Relaxed point defects in Ga10P9Sb (Cm)

Each is one defect in a periodic cell, named by the atoms that it adds and removes. Nearby atoms may have rearranged, and its site needn't be the most stable one. Unless it was free, the lattice is the bulk crystal's, which may come from another functional.

Ga in place of one Sb atom (Ga51P45Sb4, charge -1, atomic moments summing to 0.6 μB), relaxed in r2SCAN+rVV10:
100
Lattice="7.2249 -9.69 0.0017 7.2249 9.69 0.0017 -0.5647 0 14.8683" pbc="T T T"
Ga 10.588 -3.878 0.506
Ga 3.357 -1.943 0.532
Ga 10.593 0.002 0.498
Ga 3.356 1.948 0.53
Ga 10.588 3.883 0.506
Ga 6.708 -7.747 0.976
Ga 6.708 -3.873 0.97
Ga 6.705 0.002 0.969
Ga 6.707 3.877 0.97
Ga 6.708 7.752 0.976
P 5.477 -5.809 1.586
P 5.48 -1.936 1.595
P 12.704 0.003 1.582
P 5.48 1.941 1.593
P 5.477 5.814 1.585
P 8.824 0.002 2.049
P 8.82 -3.876 2.06
P 1.583 -1.942 2.082
P 1.584 1.948 2.081
P 8.82 3.882 2.06
Ga 9.01 -5.803 3.409
Ga 9.014 -1.934 3.382
Ga 1.799 0.003 3.401
Ga 9.013 1.938 3.382
Ga 9.01 5.808 3.409
Ga 5.133 -5.807 3.934
Ga 5.145 -1.918 3.949
Ga 12.361 0.002 3.928
Ga 5.144 1.924 3.947
Ga 5.133 5.811 3.933
P 3.888 -3.868 4.52
P 11.111 -1.936 4.506
P 3.873 0.003 4.536
P 11.11 1.94 4.505
P 3.888 3.873 4.52
P 7.263 -5.8 4.992
P 7.298 -1.913 4.972
P 0.041 0.002 4.977
P 7.296 1.916 4.972
P 7.263 5.804 4.993
Ga 7.509 -7.749 6.302
Ga 7.51 -3.848 6.301
Ga 7.511 3.851 6.302
Ga 7.509 7.753 6.301
Ga 7.444 0 6.388
Ga 3.432 -3.848 6.845
Ga 10.643 -1.931 6.826
Ga 10.644 1.936 6.825
Ga 3.432 3.856 6.844
Ga 3.516 0.004 6.911
P 9.526 -3.883 7.514
P 2.275 -1.92 7.51
P 9.52 0.003 7.514
P 2.275 1.926 7.509
P 9.527 3.889 7.514
Ga 5.644 0.001 7.903
Sb 5.662 -7.697 8.072
Sb 5.677 -3.676 8.101
Sb 5.677 3.68 8.1
Sb 5.662 7.699 8.071
Ga 5.962 -5.707 9.642
Ga 13.194 0.001 9.644
Ga 5.961 5.71 9.642
Ga 5.963 -1.605 9.674
Ga 5.96 1.604 9.672
Ga 9.281 -3.866 9.907
Ga 2.062 -1.934 9.899
Ga 9.327 0.003 9.91
Ga 2.063 1.94 9.899
Ga 9.28 3.87 9.907
P 8.105 -5.803 10.599
P 8.111 -1.913 10.601
P 0.88 0.003 10.6
P 8.109 1.917 10.6
P 8.105 5.809 10.598
P 4.135 -5.8 11.112
P 4.13 -1.911 11.123
P 11.386 0.001 11.125
P 4.13 1.916 11.125
P 4.135 5.803 11.114
Ga 4.337 -3.858 12.44
Ga 11.57 -1.944 12.443
Ga 11.57 1.947 12.442
Ga 4.337 3.862 12.442
Ga 4.285 0.002 12.49
Ga 7.741 -5.805 12.93
Ga 7.742 -1.928 12.926
Ga 0.505 0.003 12.933
Ga 7.743 1.934 12.926
Ga 7.741 5.811 12.93
P 6.483 -7.742 13.5
P 6.483 -3.867 13.493
P 6.469 0.003 13.495
P 6.483 3.873 13.494
P 6.483 7.748 13.5
P 9.834 -1.939 14.046
P 9.835 1.944 14.046
P 2.606 -3.866 14.051
P 2.572 0.003 14.094
P 2.606 3.873 14.05
